Relaxed structures from a DFT study of a C dangling bond (backed by three Si) near the interface of SiO2 on the polar faces of 4H-SiC

They can include metastable forms and reference structures, such as a clean host or a free molecule. Learned potentials proposed many of the starting structures, and made any amorphous part.

A reaction's end (C91H9O63Si120, charge +1), relaxed in r2SCAN:
283
Lattice="11.0972 0 0 -0.4268 11.089 0 -0.8096 0.6209 25.9901" pbc="T T T"
C 4.047 4.631 0.5
C 4.918 1.628 0.637
C 3.163 7.625 0.618
C 7.95 1.051 0.727
C 1.878 2.38 0.744
C 0.963 5.302 0.711
C 6.149 6.874 0.701
C 8.27 9.027 0.692
C 2.307 10.558 0.743
C 10.842 0.112 0.751
C 10.006 3.049 0.767
C 9.179 6.078 0.789
C 0.175 8.292 0.79
C 5.295 9.818 0.768
C 7.004 3.899 1.044
Si 3.615 2.896 1.229
Si 2.74 5.859 1.163
Si 5.688 5.168 1.286
Si 7.845 7.327 1.346
Si 4.862 8.094 1.327
Si 1.888 8.819 1.332
Si 7.025 10.316 1.253
Si 1.451 0.659 1.367
Si 6.568 2.129 1.351
Si 0.603 3.58 1.368
Si 8.772 4.327 1.37
Si -0.226 6.592 1.423
Si 9.976 9.5 1.368
Si 4.018 11.035 1.352
Si 9.629 1.362 1.479
C 2.74 5.845 3.116
C 1.46 0.669 3.247
C 3.611 2.898 3.155
C 0.613 3.609 3.247
C 5.723 5.11 3.213
C 7.869 7.32 3.225
C 4.868 8.077 3.209
C 1.896 8.807 3.221
C 9.992 9.523 3.248
C 7.026 10.314 3.177
C 4.024 11.035 3.231
C 9.593 1.389 3.314
C 6.581 2.156 3.252
C 8.723 4.359 3.268
C -0.227 6.575 3.276
Si 2.333 4.127 3.816
Si 4.427 6.356 3.821
Si 1.489 7.077 3.846
Si 6.583 8.573 3.831
Si 6.156 0.412 3.858
Si 3.173 1.177 3.852
Si 0.203 1.895 3.912
Si 8.295 2.626 3.887
Si 5.291 3.385 3.85
Si 10.456 4.851 3.883
Si 7.432 5.605 3.857
Si 9.576 7.809 3.883
Si 3.594 9.308 3.862
Si 0.611 10.028 3.874
Si 8.719 10.751 3.89
C 6.162 0.42 5.748
C 5.303 3.383 5.744
C 2.335 4.127 5.726
C 7.435 5.599 5.744
C 4.448 6.344 5.724
C 1.486 7.075 5.74
C 6.584 8.569 5.728
C 3.176 1.175 5.752
C 0.193 1.898 5.784
C 8.29 2.634 5.765
C 10.434 4.851 5.761
C 9.578 7.81 5.763
C 3.6 9.306 5.753
C 0.615 10.031 5.766
C 8.717 10.758 5.769
Si 1.474 0.669 6.402
Si 9.575 1.395 6.385
Si 6.578 2.139 6.379
Si 3.601 2.893 6.388
Si 0.633 3.627 6.379
Si 8.722 4.364 6.373
Si 5.721 5.114 6.364
Si 2.752 5.845 6.382
Si -0.223 6.585 6.37
Si 7.859 7.334 6.364
Si 4.879 8.073 6.371
Si 1.9 8.801 6.389
Si 10.005 9.535 6.397
Si 7.012 10.28 6.394
Si 4.026 11.028 6.391
C 8.724 4.362 8.246
C 5.721 5.116 8.243
C -0.22 6.585 8.243
C 7.856 7.337 8.236
C 1.472 0.675 8.288
C 9.57 1.397 8.255
C 6.575 2.132 8.258
C 3.606 2.89 8.283
C 0.636 3.633 8.255
C 2.753 5.846 8.276
C 4.88 8.068 8.262
C 1.9 8.801 8.276
C 10.005 9.54 8.278
C 7.008 10.285 8.282
C 4.028 11.026 8.283
Si 6.987 3.862 8.841
Si 9.156 6.119 8.83
Si 7.868 0.922 8.919
Si 4.875 1.656 8.943
Si 1.903 2.405 8.928
Si 10.033 3.111 8.854
Si 4.026 4.613 8.922
Si 1.046 5.351 8.914
Si 6.158 6.837 8.893
Si 3.182 7.571 8.92
Si 0.192 8.306 8.905
Si 8.291 9.051 8.907
Si 5.302 9.789 8.925
Si 2.325 10.527 8.919
Si -0.67 11.27 8.912
C 10.044 3.102 10.714
C 6.979 3.854 10.691
C 9.155 6.125 10.678
C 7.872 0.928 10.826
C 1.901 2.415 10.831
C 4.031 4.615 10.825
C 1.045 5.349 10.821
C 6.159 6.836 10.787
C 3.186 7.573 10.823
C 0.187 8.301 10.792
C 8.289 9.051 10.799
C 5.303 9.789 10.826
C 2.321 10.53 10.804
C -0.674 11.28 10.8
C 4.874 1.656 10.868
Si 8.726 4.361 11.111
Si 1.466 0.681 11.418
Si 5.764 5.099 11.398
Si -0.263 6.567 11.407
Si 7.875 7.306 11.398
Si 1.89 8.805 11.428
Si 10.007 9.549 11.406
Si 7.013 10.285 11.449
Si 9.581 1.431 11.462
Si 6.599 2.168 11.459
Si 3.594 2.907 11.507
Si 0.598 3.628 11.466
Si 2.758 5.85 11.464
Si 4.895 8.066 11.472
Si 4.015 11.003 11.486
C 8.732 4.343 12.836
C 1.471 0.683 13.272
C 5.809 5.085 13.276
C -0.291 6.54 13.306
C 7.894 7.277 13.292
C 1.872 8.802 13.3
C 10.011 9.565 13.273
C 7.015 10.285 13.334
C 9.579 1.458 13.437
C 6.614 2.181 13.388
C 0.56 3.632 13.417
C 2.777 5.864 13.367
C 4.914 8.06 13.412
C 4.014 10.985 13.405
C 3.577 2.926 13.466
Si 7.628 5.445 13.809
Si 8.348 2.882 13.893
Si 10.191 4.799 13.864
Si 4.548 6.304 13.934
Si 1.415 7.079 13.909
Si 9.59 7.822 13.861
Si 0.613 10.051 13.898
Si 8.723 10.784 13.941
Si 6.163 0.432 13.974
Si 3.159 1.152 13.97
Si 0.221 1.879 14.004
Si 5.342 3.417 13.972
Si 6.656 8.533 13.976
Si 3.551 9.221 14.042
Si 2.242 4.2 14.055
C 8.712 4.413 15.156
H 1.252 7.152 15.356
O 9.533 7.956 15.49
O 0.668 10.22 15.543
O 6.051 0.441 15.588
O 2.957 1.035 15.601
O 5.506 3.627 15.602
O 4.788 6.167 15.561
O 6.985 8.573 15.608
O 8.729 10.53 15.572
O 0.428 1.667 15.664
O 1.991 4.483 15.671
O 3.323 8.945 15.657
Si 8.484 9.02 16.145
Si 1.532 0.553 16.233
H 8.69 4.454 16.242
Si 5.184 4.917 16.53
H 10.404 1.748 17.109
Si 2.398 5.134 17.11
O 2.44 6.751 17.103
Si 3.082 8.245 17.119
Si 6.226 0.746 17.152
O 7.449 1.789 17.314
O 3.88 4.571 17.42
O 6.281 5.286 17.652
O 8.76 8.974 17.711
O 4.888 1.441 17.765
O 4.549 8.175 17.781
O 1.23 11.514 17.833
O 6.097 10.4 17.86
O 10.013 1.521 17.965
O 2.098 9.111 18.071
O 1.502 4.578 18.338
Si 8.606 2.16 18.383
O 8.738 3.782 18.502
Si 5.588 9.062 18.629
O 8.972 6.492 18.692
Si 8.4 7.993 18.941
Si 1.484 10.332 18.942
O 6.786 8.061 19.044
Si 4.569 2.214 19.159
Si 5.895 5.04 19.249
O 3.006 2.602 19.291
O 5.508 3.482 19.408
Si 8.72 5.085 19.469
O 0.067 10.024 19.644
Si 1.892 3.7 19.659
H 4.843 5.93 19.73
O 8.151 1.474 19.781
O 4.856 9.556 19.969
O 7.246 5.242 20.121
O 0.54 2.993 20.209
O 2.509 10.672 20.174
O 4.975 1.167 20.317
O 9.051 8.593 20.281
O 9.813 4.872 20.637
Si 4.064 10.761 20.668
Si -1.003 9.705 20.808
O 2.444 4.654 20.883
Si 8.671 1.178 21.274
Si -0.509 3.607 21.293
O 9.257 10.999 21.306
O 9.527 2.484 21.737
O 1.067 6.711 21.751
O -0.222 9.045 22.072
O 7.359 0.922 22.215
Si 1.66 5.257 22.17
O 4.53 10.64 22.221
H 6.703 4.021 22.259
O 0.413 4.235 22.5
H 6.188 3.669 22.662
Si 0.198 7.652 22.739
Si 5.625 11.51 23.052
O 9.967 6.81 23.184
O 2.553 5.524 23.504
O 5.204 1.547 23.819
O 1.131 7.917 24.048
O 8.827 4.483 24.094
O 4.107 3.691 24.23
O 9.695 2.019 24.318
O 3.928 8.148 24.261
O 6.673 8.24 24.281
O 2.387 10.112 24.328
O 8.714 10.357 24.33
O 6.166 10.66 24.311
O -0.01 11.258 24.319
O 2.611 1.583 24.363
Si 9.6 5.892 24.449
O 5.116 5.959 24.37
Si 3.688 5.17 24.602
Si 4.071 2.191 24.734
Si 5.32 7.506 24.818
Si 2.435 8.553 24.753
Si 7.315 9.666 24.826
Si 1.491 11.315 24.887
Si 9.619 11.622 24.874
Si 8.756 3.142 25.024
O 7.355 2.236 25.328
O -0.091 5.664 25.274
O 8.569 6.788 25.344
H 0.993 3.013 25.638
H -0.654 8.865 25.685
H 4.45 10.447 25.665

A reaction's end (C91H9O63Si120, charge +1), relaxed in HSE06:
283
Lattice="11.0972 0 0 -0.4268 11.089 0 -0.8096 0.6209 25.9901" pbc="T T T"
C 4.056 4.628 0.495
C 3.164 7.617 0.622
C 4.934 1.635 0.656
C 1.886 2.378 0.75
C 0.964 5.3 0.714
C 6.152 6.859 0.697
C 8.27 9.028 0.691
C 2.321 10.561 0.746
C 10.851 0.108 0.758
C 7.939 1.038 0.77
C 10.007 3.048 0.773
C 7.027 3.889 0.78
C 9.183 6.07 0.795
C 0.181 8.288 0.795
C 5.3 9.812 0.77
Si 3.621 2.903 1.241
Si 2.748 5.848 1.17
Si 5.727 5.131 1.297
Si 7.848 7.317 1.349
Si 4.869 8.078 1.33
Si 1.894 8.815 1.339
Si 7.022 10.293 1.283
Si 1.464 0.658 1.379
Si 6.578 2.191 1.387
Si 0.613 3.581 1.385
Si 8.729 4.33 1.39
Si -0.227 6.585 1.435
Si 9.981 9.493 1.377
Si 4.031 11.036 1.365
Si 9.644 1.358 1.494
C 2.746 5.841 3.115
C 1.465 0.667 3.25
C 6.588 2.153 3.246
C 3.616 2.898 3.156
C 5.721 5.111 3.189
C 7.871 7.319 3.224
C 4.872 8.071 3.208
C 1.902 8.806 3.221
C 9.995 9.52 3.249
C 7.029 10.311 3.184
C 4.031 11.035 3.234
C 9.593 1.388 3.316
C 0.613 3.607 3.251
C 8.733 4.356 3.252
C -0.226 6.572 3.281
Si 5.3 3.392 3.849
Si 2.336 4.127 3.819
Si 4.441 6.341 3.821
Si 1.494 7.072 3.846
Si 6.585 8.566 3.834
Si 6.164 0.426 3.864
Si 3.18 1.178 3.855
Si 0.208 1.893 3.915
Si 8.295 2.636 3.891
Si 10.442 4.846 3.888
Si 7.432 5.596 3.85
Si 9.577 7.803 3.885
Si 3.602 9.305 3.862
Si 0.616 10.024 3.875
Si 8.722 10.747 3.895
C 6.165 0.417 5.745
C 3.18 1.174 5.748
C 5.307 3.383 5.737
C 2.338 4.126 5.721
C 7.438 5.597 5.734
C 4.448 6.345 5.716
C 1.49 7.075 5.734
C 6.585 8.567 5.724
C 3.603 9.306 5.748
C 0.195 1.898 5.78
C 8.293 2.633 5.76
C 10.439 4.851 5.758
C 9.58 7.809 5.759
C 0.617 10.031 5.762
C 8.719 10.756 5.766
Si 1.477 0.669 6.396
Si 9.575 1.396 6.38
Si 6.581 2.139 6.373
Si 3.607 2.894 6.382
Si 0.636 3.63 6.373
Si 8.724 4.364 6.367
Si 5.724 5.115 6.355
Si 2.758 5.846 6.376
Si -0.219 6.581 6.363
Si 7.86 7.33 6.356
Si 4.879 8.069 6.365
Si 1.903 8.8 6.382
Si 10.007 9.533 6.392
Si 7.011 10.279 6.391
Si 4.032 11.027 6.385
C 9.573 1.395 8.244
C 6.577 2.131 8.247
C 0.641 3.633 8.244
C 8.727 4.362 8.237
C 5.722 5.118 8.231
C -0.215 6.587 8.233
C 7.857 7.338 8.224
C 1.475 0.675 8.279
C 3.609 2.89 8.273
C 2.755 5.846 8.266
C 4.882 8.069 8.253
C 1.903 8.802 8.266
C 10.007 9.54 8.269
C 7.01 10.285 8.274
C 4.03 11.026 8.274
Si 10.036 3.111 8.839
Si 6.987 3.863 8.826
Si 9.159 6.121 8.815
Si 7.87 0.923 8.907
Si 4.878 1.657 8.932
Si 1.906 2.406 8.915
Si 4.029 4.614 8.908
Si 1.048 5.351 8.901
Si 6.16 6.837 8.88
Si 3.184 7.571 8.907
Si 0.194 8.306 8.892
Si 8.293 9.051 8.894
Si 5.304 9.789 8.913
Si 2.328 10.528 8.906
Si -0.668 11.271 8.899
C 10.048 3.1 10.694
C 6.978 3.854 10.672
C 9.158 6.128 10.659
C 7.873 0.93 10.811
C 1.904 2.417 10.815
C 4.034 4.616 10.809
C 1.047 5.35 10.805
C 6.162 6.838 10.771
C 3.189 7.575 10.807
C 0.19 8.302 10.778
C 8.291 9.052 10.784
C 5.305 9.791 10.812
C 2.324 10.531 10.79
C -0.673 11.281 10.785
C 4.875 1.657 10.854
Si 8.728 4.361 11.079
Si 1.467 0.683 11.395
Si 9.582 1.433 11.442
Si 6.601 2.171 11.44
Si 0.599 3.629 11.444
Si 5.767 5.1 11.377
Si 2.76 5.851 11.441
Si -0.262 6.568 11.386
Si 7.878 7.306 11.377
Si 1.893 8.806 11.408
Si 10.009 9.549 11.384
Si 7.015 10.287 11.428
Si 3.596 2.909 11.489
Si 4.897 8.068 11.453
Si 4.018 11.005 11.47
C 8.735 4.346 12.801
C 1.471 0.686 13.249
C 5.813 5.09 13.254
C 2.78 5.867 13.341
C -0.29 6.54 13.284
C 7.896 7.276 13.27
C 1.875 8.804 13.281
C 10.012 9.565 13.25
C 7.015 10.288 13.314
C 9.577 1.46 13.412
C 6.616 2.186 13.37
C 3.578 2.931 13.446
C 0.559 3.635 13.392
C 4.914 8.064 13.391
C 4.015 10.988 13.39
Si 10.189 4.8 13.83
Si 7.634 5.444 13.777
Si 9.591 7.822 13.835
Si 3.156 1.157 13.945
Si 8.352 2.889 13.859
Si 5.344 3.424 13.946
Si 4.55 6.307 13.906
Si 1.417 7.079 13.881
Si 6.659 8.534 13.946
Si 0.613 10.054 13.869
Si 8.725 10.783 13.914
Si 6.165 0.437 13.954
Si 0.219 1.883 13.973
Si 2.241 4.206 14.025
Si 3.552 9.224 14.023
C 8.716 4.414 15.117
H 1.259 7.15 15.329
O 4.785 6.175 15.535
O 9.532 7.954 15.465
O 0.665 10.226 15.512
O 8.73 10.523 15.544
O 6.06 0.447 15.572
O 2.946 1.041 15.574
O 0.418 1.671 15.632
O 5.507 3.642 15.576
O 1.985 4.502 15.64
O 6.984 8.573 15.577
O 3.331 8.951 15.643
Si 8.479 9.014 16.11
Si 1.52 0.559 16.193
H 8.7 4.456 16.202
Si 5.175 4.927 16.5
Si 6.203 0.773 17.131
H 10.391 1.786 17.055
Si 2.392 5.155 17.072
O 2.443 6.769 17.077
Si 3.064 8.268 17.103
O 7.436 1.797 17.31
O 3.868 4.583 17.387
O 6.255 5.299 17.639
O 4.872 1.5 17.717
O 8.73 8.966 17.68
O 1.635 0.431 17.796
O 4.501 8.234 17.83
O 10.011 1.584 17.92
O 6.034 10.445 17.883
O 2.049 9.115 18.041
O 1.494 4.616 18.306
Si 8.599 2.185 18.355
O 8.696 3.804 18.501
O 8.922 6.506 18.702
Si 5.556 9.109 18.664
Si 8.369 8.014 18.926
Si 1.456 10.344 18.904
Si 4.53 2.255 19.109
O 6.761 8.111 19.058
Si 5.852 5.071 19.23
O 2.965 2.62 19.25
O 5.449 3.522 19.409
Si 8.667 5.099 19.471
Si 1.867 3.73 19.619
O 0.051 10.054 19.636
H 4.808 5.976 19.7
O 8.181 1.48 19.757
O 4.872 9.601 20.04
O 7.194 5.252 20.122
O 2.491 10.686 20.129
O 0.508 3.035 20.164
O 4.943 1.203 20.259
O 9.042 8.614 20.255
O 9.756 4.876 20.64
Si 4.025 10.817 20.646
Si 10.088 9.709 20.795
O 2.427 4.661 20.856
Si 8.685 1.186 21.247
Si -0.529 3.626 21.265
O 9.242 10.993 21.313
O 9.537 2.481 21.731
O 1.064 6.708 21.745
O -0.222 9.04 22.049
O 7.347 0.967 22.182
Si 1.652 5.251 22.151
O 4.432 10.802 22.236
O 0.4 4.236 22.469
Si 0.206 7.657 22.731
Si 5.638 11.522 23.018
O 9.971 6.833 23.195
O 2.533 5.48 23.494
O 5.415 1.633 23.964
O 1.142 7.907 24.035
O 8.858 4.494 24.079
O 4.132 3.691 24.218
O 6.195 10.643 24.24
O 2.719 1.523 24.319
O 9.693 2.003 24.322
O 5.079 5.98 24.314
O 3.931 8.169 24.269
O 6.669 8.238 24.284
O 2.372 10.09 24.329
O 8.728 10.359 24.347
O 0.017 11.306 24.323
Si 9.604 5.927 24.462
Si 3.675 5.17 24.597
H 6.607 2.023 24.709
Si 4.096 2.214 24.78
Si 5.313 7.503 24.823
Si 2.435 8.54 24.764
Si 7.324 9.653 24.826
Si 1.519 11.31 24.896
Si 9.643 11.61 24.895
Si 8.887 3.194 25.033
O 7.397 2.193 25.343
O -0.104 5.674 25.291
O 8.545 6.771 25.353
H 1.004 3.012 25.644
H 6.234 4.516 25.676
H -0.647 8.86 25.692
H 4.459 10.434 25.667

A reaction's end (C91H9O63Si120, charge +1), relaxed in HSE06:
283
Lattice="11.0972 0 0 -0.4268 11.089 0 -0.8096 0.6209 25.9901" pbc="T T T"
C 4.038 4.634 0.509
C 3.157 7.628 0.631
C 7.95 1.065 0.738
C 4.918 1.632 0.653
C 0.956 5.304 0.721
C 6.142 6.883 0.715
C 8.264 9.035 0.707
C 10.84 0.117 0.773
C 1.876 2.382 0.762
C 10.003 3.052 0.791
C 9.175 6.082 0.794
C 0.171 8.296 0.807
C 5.293 9.824 0.779
C 2.305 10.562 0.762
C 6.994 3.908 1.111
Si 3.612 2.897 1.246
Si 2.731 5.862 1.177
Si 5.662 5.189 1.296
Si 4.855 8.102 1.339
Si 1.883 8.822 1.349
Si 7.024 10.324 1.269
Si 1.448 0.662 1.388
Si 6.559 2.112 1.387
Si 0.604 3.583 1.389
Si 8.79 4.34 1.403
Si -0.23 6.595 1.44
Si 7.844 7.333 1.358
Si 9.972 9.504 1.385
Si 4.015 11.037 1.369
Si 9.626 1.365 1.503
C 2.741 5.845 3.124
C 3.611 2.899 3.165
C 5.73 5.102 3.212
C 7.869 7.322 3.234
C 4.867 8.078 3.217
C 1.895 8.808 3.233
C 7.025 10.317 3.187
C 4.024 11.036 3.243
C 1.459 0.67 3.263
C 9.592 1.39 3.333
C 6.582 2.158 3.269
C 0.612 3.61 3.262
C 8.722 4.36 3.282
C -0.229 6.575 3.289
C 9.99 9.524 3.261
Si 2.333 4.127 3.828
Si 4.425 6.358 3.827
Si 6.583 8.575 3.839
Si 6.156 0.41 3.874
Si 3.173 1.178 3.865
Si 0.203 1.896 3.927
Si 8.296 2.627 3.905
Si 5.288 3.383 3.864
Si 10.457 4.852 3.9
Si 7.434 5.608 3.87
Si 1.489 7.078 3.857
Si 9.576 7.809 3.895
Si 3.593 9.309 3.874
Si 0.609 10.028 3.886
Si 8.718 10.751 3.905
C 5.303 3.383 5.749
C 2.336 4.126 5.731
C 7.435 5.598 5.748
C 4.449 6.343 5.722
C 1.488 7.075 5.744
C 6.584 8.569 5.731
C 6.162 0.418 5.755
C 3.176 1.175 5.759
C 0.193 1.898 5.793
C 8.29 2.634 5.773
C 10.435 4.851 5.768
C 9.578 7.809 5.769
C 3.6 9.306 5.759
C 0.615 10.031 5.773
C 8.717 10.756 5.777
Si 1.474 0.669 6.408
Si 9.574 1.395 6.392
Si 6.578 2.138 6.385
Si 3.602 2.893 6.395
Si 0.634 3.627 6.385
Si 8.722 4.364 6.38
Si 5.722 5.114 6.368
Si 2.753 5.844 6.385
Si -0.222 6.583 6.375
Si 7.859 7.333 6.367
Si 4.88 8.072 6.373
Si 1.9 8.8 6.394
Si 10.005 9.534 6.403
Si 7.011 10.279 6.401
Si 4.026 11.027 6.397
C 8.726 4.36 8.247
C 5.721 5.115 8.24
C -0.217 6.584 8.242
C 7.856 7.336 8.234
C 1.474 0.673 8.289
C 9.571 1.393 8.255
C 6.575 2.129 8.258
C 3.607 2.888 8.283
C 0.639 3.631 8.254
C 2.755 5.844 8.274
C 4.881 8.066 8.26
C 1.902 8.8 8.276
C 10.006 9.538 8.279
C 7.009 10.283 8.284
C 4.029 11.024 8.284
Si 6.986 3.861 8.837
Si 9.158 6.119 8.826
Si 7.869 0.921 8.919
Si 4.876 1.655 8.944
Si 1.904 2.404 8.928
Si 10.036 3.108 8.851
Si 4.028 4.611 8.92
Si 1.048 5.349 8.912
Si 6.159 6.835 8.89
Si 3.184 7.569 8.917
Si 0.193 8.304 8.903
Si 8.292 9.05 8.905
Si 5.303 9.787 8.924
Si 2.326 10.525 8.918
Si -0.669 11.269 8.911
C 10.049 3.096 10.705
C 6.979 3.85 10.681
C 9.158 6.124 10.667
C 7.874 0.926 10.821
C 1.903 2.413 10.825
C 4.034 4.612 10.818
C 1.048 5.345 10.814
C 6.161 6.833 10.779
C 3.189 7.57 10.816
C 0.19 8.297 10.786
C 8.291 9.048 10.792
C 5.305 9.787 10.82
C 2.323 10.527 10.799
C -0.673 11.277 10.795
C 4.875 1.653 10.863
Si 8.728 4.357 11.09
Si 1.468 0.678 11.407
Si 5.767 5.096 11.387
Si -0.261 6.563 11.396
Si 7.878 7.301 11.387
Si 1.893 8.801 11.418
Si 10.01 9.545 11.394
Si 7.016 10.282 11.439
Si 9.583 1.429 11.455
Si 6.602 2.167 11.45
Si 3.596 2.904 11.5
Si 0.599 3.624 11.458
Si 2.76 5.846 11.453
Si 4.897 8.063 11.464
Si 4.018 11 11.48
C 8.736 4.34 12.811
C 1.473 0.68 13.259
C 5.815 5.083 13.261
C -0.288 6.533 13.291
C 7.898 7.27 13.276
C 1.875 8.797 13.287
C 10.013 9.56 13.258
C 7.016 10.282 13.322
C 9.579 1.455 13.424
C 6.618 2.18 13.375
C 0.56 3.628 13.405
C 2.781 5.861 13.352
C 4.917 8.057 13.399
C 4.017 10.982 13.398
C 3.579 2.924 13.454
Si 10.19 4.794 13.841
Si 7.635 5.437 13.787
Si 9.593 7.815 13.841
Si 8.352 2.883 13.87
Si 4.552 6.3 13.916
Si 1.418 7.073 13.891
Si 0.615 10.048 13.88
Si 8.726 10.777 13.924
Si 6.167 0.432 13.962
Si 3.158 1.149 13.957
Si 0.222 1.875 13.99
Si 5.345 3.416 13.954
Si 2.243 4.199 14.038
Si 6.662 8.528 13.957
Si 3.552 9.216 14.03
C 8.716 4.409 15.127
H 1.258 7.143 15.338
O 4.791 6.162 15.541
O 9.538 7.946 15.468
O 0.669 10.216 15.522
O 6.063 0.449 15.577
O 2.951 1.031 15.584
O 0.426 1.658 15.647
O 5.508 3.629 15.582
O 6.993 8.563 15.584
O 3.324 8.938 15.644
O 8.734 10.515 15.552
O 1.991 4.486 15.652
Si 8.488 9.006 16.119
Si 1.529 0.545 16.212
H 8.698 4.449 16.212
Si 5.182 4.915 16.509
Si 6.224 0.748 17.141
H 10.403 1.761 17.089
Si 2.399 5.137 17.088
O 2.44 6.751 17.081
Si 3.075 8.245 17.105
O 7.452 1.776 17.321
O 3.879 4.573 17.397
O 6.272 5.278 17.636
O 4.891 1.453 17.748
O 8.757 8.953 17.685
O 4.532 8.189 17.787
O 1.226 11.496 17.812
O 10.019 1.543 17.947
O 6.075 10.403 17.851
O 2.079 9.097 18.055
O 1.51 4.589 18.323
Si 8.611 2.162 18.376
O 8.727 3.784 18.491
Si 5.582 9.067 18.626
O 8.966 6.487 18.697
Si 8.395 7.99 18.924
Si 1.482 10.322 18.926
O 6.784 8.068 19.03
Si 4.561 2.218 19.14
Si 5.882 5.039 19.23
O 3 2.609 19.276
O 5.493 3.485 19.401
Si 8.706 5.078 19.464
Si 1.894 3.712 19.642
O 0.074 10.026 19.65
H 4.834 5.934 19.71
O 8.178 1.48 19.78
O 4.873 9.559 19.978
O 7.23 5.238 20.106
O 2.517 10.657 20.149
O 0.542 3.009 20.19
O 4.963 1.168 20.294
O 9.05 8.598 20.256
O 9.787 4.85 20.638
Si 4.065 10.763 20.655
Si 10.092 9.696 20.801
O 2.444 4.66 20.87
Si 8.683 1.172 21.273
Si -0.506 3.601 21.282
O 9.251 10.981 21.307
O 9.557 2.461 21.743
O 1.069 6.704 21.762
O -0.235 9.023 22.064
O 7.361 0.932 22.206
Si 1.665 5.249 22.163
O 4.528 10.665 22.211
H 6.676 4.135 22.274
O 0.42 4.228 22.484
H 6.163 3.765 22.665
Si 0.198 7.643 22.745
Si 5.629 11.521 23.044
O 9.974 6.8 23.207
O 2.557 5.5 23.5
O 5.212 1.551 23.829
O 1.133 7.919 24.049
O 8.821 4.485 24.128
O 9.676 2.018 24.345
O 4.124 3.694 24.26
O 3.919 8.153 24.278
O 6.665 8.247 24.307
O 2.374 10.115 24.348
O 6.172 10.666 24.299
O -0.012 11.279 24.344
O 2.621 1.585 24.384
O 5.106 5.967 24.397
O 8.716 10.361 24.361
Si 9.597 5.892 24.473
Si 3.683 5.17 24.61
Si 4.08 2.19 24.748
Si 5.31 7.516 24.835
Si 2.426 8.559 24.766
Si 7.309 9.676 24.839
Si 1.489 11.324 24.908
Si 9.616 11.628 24.9
Si 8.751 3.144 25.052
O -0.101 5.667 25.304
O 7.346 2.257 25.368
O 8.569 6.787 25.365
H 0.99 3.011 25.658
H -0.657 8.871 25.703
H 4.451 10.454 25.677
